Relaxed crystal structures

Ti3HgC2 (P63/mmc), relaxed in r2SCAN:
{"group": "P6_3/mmc", "cell": {"a": 3.105, "c": 18.962}, "sites": [["Ti", "2a", 0, 0, 0], ["Ti", "4f", "1/3", "2/3", 0.1238], ["Hg", "2b", 0, 0, 0.25], ["C", "4f", "1/3", "2/3", 0.5683]]}

Sc2Ti2Cu2C3 (P-3m1), relaxed in r2SCAN:
{"group": "P-3m1", "cell": {"a": 3.136, "c": 13.543}, "sites": [["C", "1a", 0, 0, 0], ["Ti", "2d", "1/3", "2/3", 0.0904], ["C", "2d", "2/3", "1/3", 0.1844], ["Sc", "2c", 0, 0, 0.2761], ["Cu", "2d", "1/3", "2/3", 0.4406]]}

Nb4CuC3Bi (P3m1), relaxed in r2SCAN:
{"group": "P3m1", "cell": {"a": 3.186, "c": 14.555}, "sites": [["C", "1a", 0, 0, 0], ["Nb", "1b", "1/3", "2/3", 0.0913], ["C", "1c", "2/3", "1/3", 0.1803], ["Nb", "1a", 0, 0, 0.2596], ["Cu", "1b", "1/3", "2/3", 0.4008], ["Bi", "1c", "2/3", "1/3", 0.5631], ["Nb", "1a", 0, 0, 0.7419], ["C", "1b", "1/3", "2/3", 0.8206], ["Nb", "1c", "2/3", "1/3", 0.9093]]}

Nb4CuC3Sb (P3m1), relaxed in r2SCAN:
{"group": "P3m1", "cell": {"a": 3.172, "c": 14.251}, "sites": [["C", "1a", 0, 0, 0], ["Nb", "1b", "1/3", "2/3", 0.0935], ["C", "1c", "2/3", "1/3", 0.1846], ["Nb", "1a", 0, 0, 0.2656], ["Cu", "1b", "1/3", "2/3", 0.4135], ["Sb", "1c", "2/3", "1/3", 0.5635], ["Nb", "1a", 0, 0, 0.7357], ["C", "1b", "1/3", "2/3", 0.8167], ["Nb", "1c", "2/3", "1/3", 0.9073]]}

Nb6ZnC3Sb2 (Cmcm), relaxed in r2SCAN:
{"group": "Cmcm", "cell": {"a": 9.784, "b": 5.64, "c": 13.403}, "sites": [["C", "4a", 0, 0, 0], ["C", "8e", 0.3353, 0, 0], ["Nb", "8f", 0, 0.3329, 0.0854], ["Nb", "16h", 0.3333, 0.3334, 0.0856], ["Zn", "4c", 0, 0.6678, 0.25], ["Sb", "8g", 0.3333, 0.6661, 0.25]]}

Ti6Hg2PbC3 (P63/mmc), relaxed in r2SCAN:
{"group": "P6_3/mmc", "cell": {"a": 3.146, "c": 41.991}, "sites": [["C", "2a", 0, 0, 0], ["Ti", "4f", "1/3", "2/3", 0.0266], ["Hg", "4f", "2/3", "1/3", 0.0832], ["Ti", "4f", "1/3", "2/3", 0.1396], ["C", "4e", 0, 0, 0.1661], ["Ti", "4f", "2/3", "1/3", 0.1924], ["Pb", "2c", "1/3", "2/3", 0.25]]}

Ti6CuHgC3Bi (R3m), relaxed in r2SCAN:
{"group": "R3m", "cell": {"a": 3.156, "c": 60.453}, "sites": [["Bi", "3a", 0, 0, 0], ["Ti", "3a", 0, 0, 0.7062], ["C", "3a", 0, 0, 0.391], ["Ti", "3a", 0, 0, 0.0759], ["Hg", "3a", 0, 0, 0.7818], ["Ti", "3a", 0, 0, 0.4875], ["C", "3a", 0, 0, 0.1724], ["Ti", "3a", 0, 0, 0.8581], ["Cu", "3a", 0, 0, 0.5576], ["Ti", "3a", 0, 0, 0.9238], ["C", "3a", 0, 0, 0.276], ["Ti", "3a", 0, 0, 0.6274]]}

Ti2Mo4ZnSnC4 (P-6m2), relaxed in r2SCAN:
{"group": "P-6m2", "cell": {"a": 3.032, "c": 18.848}, "sites": [["Zn", "1a", 0, 0, 0], ["Mo", "2h", "1/3", "2/3", 0.1149], ["C", "2i", "2/3", "1/3", 0.1772], ["Ti", "2g", 0, 0, 0.2452], ["C", "2h", "1/3", "2/3", 0.313], ["Mo", "2i", "2/3", "1/3", 0.3757], ["Sn", "1b", 0, 0, 0.5]]}

Ti2Mo4ZnGeC4 (P-6m2), relaxed in r2SCAN:
{"group": "P-6m2", "cell": {"a": 3.006, "c": 18.457}, "sites": [["Zn", "1a", 0, 0, 0], ["Mo", "2h", "1/3", "2/3", 0.1179], ["C", "2i", "2/3", "1/3", 0.1826], ["Ti", "2g", 0, 0, 0.2519], ["C", "2h", "1/3", "2/3", 0.3217], ["Mo", "2i", "2/3", "1/3", 0.3872], ["Ge", "1b", 0, 0, 0.5]]}

Ti5Mo2Zn2C6 (P-3m1), relaxed in r2SCAN:
{"group": "P-3m1", "cell": {"a": 3.028, "c": 21.419}, "sites": [["Ti", "1a", 0, 0, 0], ["C", "2d", "1/3", "2/3", 0.0587], ["Ti", "2d", "2/3", "1/3", 0.1171], ["C", "2c", 0, 0, 0.1762], ["Ti", "2d", "1/3", "2/3", 0.2338], ["C", "2d", "2/3", "1/3", 0.2944], ["Mo", "2c", 0, 0, 0.3485], ["Zn", "2d", "1/3", "2/3", 0.4491]]}

Ti5Mo2Zn2C6 (R-3m), relaxed in r2SCAN:
{"group": "R-3m", "cell": {"a": 3.033, "c": 63.472}, "sites": [["Ti", "3a", 0, 0, 0], ["Ti", "6c", 0, 0, 0.2544], ["Ti", "6c", 0, 0, 0.3729], ["Mo", "6c", 0, 0, 0.1176], ["Zn", "6c", 0, 0, 0.1821], ["C", "6c", 0, 0, 0.0594], ["C", "6c", 0, 0, 0.3135], ["C", "6c", 0, 0, 0.4326]]}

Ti5Mo2Zn2C6 (R3m), relaxed in r2SCAN:
{"group": "R3m", "cell": {"a": 3.032, "c": 63.934}, "sites": [["Mo", "3a", 0, 0, 0], ["C", "3a", 0, 0, 0.3535], ["Ti", "3a", 0, 0, 0.7068], ["C", "3a", 0, 0, 0.0596], ["Ti", "3a", 0, 0, 0.4128], ["C", "3a", 0, 0, 0.766], ["Mo", "3a", 0, 0, 0.1178], ["Zn", "3a", 0, 0, 0.4847], ["C", "3a", 0, 0, 0.3135], ["Ti", "3a", 0, 0, 0.6271], ["C", "3a", 0, 0, 0.9408], ["Ti", "3a", 0, 0, 0.2549], ["C", "3a", 0, 0, 0.5673], ["Ti", "3a", 0, 0, 0.8835], ["Zn", "3a", 0, 0, 0.1827]]}
